Relaxed surfaces of SnCa3Te4 (R-3m)

Miller indices refer to the conventional cell with roughly a = 4.5 Å, c = 44.0 Å. A slab's termination, or an adsorbate's site, needn't be the most stable one. Unless it was free, the lattice is the bulk crystal's, which may come from another functional.

A (01-18) slab (12 Ca, 4 Sn and 16 Te atoms), relaxed in r2SCAN+rVV10:
32
Lattice="4.4877 0 0 0 18.0204 0 0 0 24.5876" pbc="T T F"
Te 2.244 6.747 7.448
Te 2.244 2.305 7.461
Te 2.244 11.216 7.476
Te 2.244 15.863 7.474
Ca 0 8.969 7.637
Ca 0 0.085 7.667
Ca 0 4.532 7.669
Sn 0 13.611 7.653
Sn 2.244 11.201 10.496
Te 0 13.576 10.627
Ca 2.244 15.846 10.614
Ca 2.244 2.304 10.663
Ca 2.244 6.78 10.653
Te 0 9.009 10.723
Te 0 0.069 10.755
Te 0 4.556 10.781
Te 2.244 2.305 13.833
Te 2.244 15.838 13.807
Ca 0 0.07 13.924
Te 2.244 11.386 13.865
Ca 0 13.615 13.935
Ca 0 4.548 13.974
Te 2.244 6.819 13.961
Sn 0 9.194 14.092
Ca 2.244 2.289 16.92
Sn 2.244 6.784 16.935
Ca 2.244 15.863 16.919
Ca 2.244 11.426 16.95
Te 0 0.069 17.126
Te 0 4.532 17.113
Te 0 9.178 17.112
Te 0 13.648 17.14

A (0 1 -1 11) slab (24 Ca, 8 Sn and 32 Te atoms), relaxed in r2SCAN+rVV10:
64
Lattice="8.9754 0 0 2.2439 20.5036 0 0 0 26.1974" pbc="T T F"
Sn 8.974 0.535 7.656
Te 2.193 2.408 7.802
Te 6.781 2.41 7.807
Ca 4.487 4.53 8.357
Ca 8.976 4.543 8.363
Te 2.26 6.765 8.525
Te 6.716 6.768 8.52
Ca 4.486 8.893 9.118
Ca 8.977 8.879 9.109
Te 2.241 11.108 9.305
Te 6.734 11.121 9.321
Ca 4.476 13.241 9.81
Ca 8.986 13.243 9.813
Te 6.73 15.47 9.902
Te 2.244 15.427 9.96
Sn 4.612 17.717 10.294
Sn 8.852 17.715 10.293
Te 2.243 20.067 10.53
Te 6.733 19.957 10.599
Ca 2.264 1.765 10.867
Ca 6.712 1.767 10.871
Te 4.486 3.973 11.382
Te 8.978 3.972 11.407
Ca 2.238 6.187 11.675
Ca 6.738 6.185 11.674
Te 4.485 8.384 12.166
Te 8.978 8.389 12.161
Ca 6.731 10.546 12.471
Ca 2.245 10.573 12.485
Te 4.512 12.82 12.941
Te 8.951 12.819 12.943
Sn 2.244 15.11 13.002
Sn 6.732 15.093 13.196
Te 4.464 17.383 13.257
Te 9 17.383 13.255
Ca 6.731 19.63 13.712
Ca 2.245 19.657 13.726
Te 2.246 1.315 14.031
Te 6.729 1.31 14.037
Ca 4.494 3.512 14.522
Ca 8.969 3.514 14.523
Te 2.246 5.726 14.816
Te 6.729 5.727 14.79
Ca 4.468 7.934 15.33
Ca 8.995 7.932 15.327
Te 2.243 10.246 15.599
Te 6.732 10.135 15.667
Sn 4.364 12.486 15.903
Sn 9.099 12.488 15.905
Te 6.731 14.776 16.237
Te 2.245 14.733 16.296
Ca 4.499 16.962 16.387
Ca 8.964 16.96 16.385
Te 2.241 19.082 16.876
Te 6.735 19.094 16.892
Ca 2.246 0.806 17.079
Ca 6.73 0.82 17.088
Te 4.472 2.934 17.673
Te 8.991 2.93 17.677
Ca 2.244 5.169 17.841
Ca 6.731 5.156 17.834
Te 4.538 7.291 18.395
Te 8.926 7.289 18.391
Sn 6.733 9.164 18.541

A (01-15) slab (18 Ca, 6 Sn and 24 Te atoms), relaxed in r2SCAN+rVV10:
48
Lattice="8.9754 0 0 2.2439 16.1022 0 0 0 25.6944" pbc="T T F"
Sn 2.226 15.604 7.667
Te 9.017 13.734 7.922
Te 4.459 13.757 7.922
Ca 6.73 11.581 8.531
Ca 2.255 11.611 8.575
Te 4.5 9.399 8.802
Te 8.971 9.405 8.79
Ca 2.237 7.284 9.399
Ca 6.743 7.277 9.406
Te 4.486 5.085 9.672
Te 8.976 5.051 9.668
Ca 2.28 2.937 10.238
Ca 6.693 2.939 10.237
Te 8.976 0.691 10.46
Te 4.486 0.712 10.571
Sn 4.58 14.506 10.875
Sn 8.908 14.498 10.934
Te 6.732 12.341 11.505
Te 2.24 12.332 11.566
Ca 8.991 10.14 11.924
Ca 4.473 10.132 11.983
Te 2.231 7.913 12.425
Te 6.747 7.927 12.425
Ca 4.488 5.706 12.847
Ca 8.975 5.706 12.847
Te 2.228 3.485 13.269
Te 6.744 3.499 13.27
Ca 4.502 1.28 13.711
Ca 8.959 1.272 13.771
Te 8.979 15.182 14.129
Te 4.487 15.174 14.19
Sn 2.311 13.017 14.76
Sn 6.639 13.008 14.819
Te 4.489 10.7 15.124
Te 8.975 10.721 15.235
Ca 2.282 8.473 15.457
Ca 6.696 8.475 15.456
Te 4.489 6.327 16.023
Te 8.974 6.361 16.027
Ca 2.233 4.135 16.288
Ca 6.738 4.128 16.296
Te 4.475 2.013 16.892
Te 8.98 2.007 16.904
Ca 8.964 15.903 17.119
Ca 4.489 15.933 17.164
Te 2.202 13.78 17.772
Te 6.76 13.758 17.773
Sn 8.993 11.91 18.027
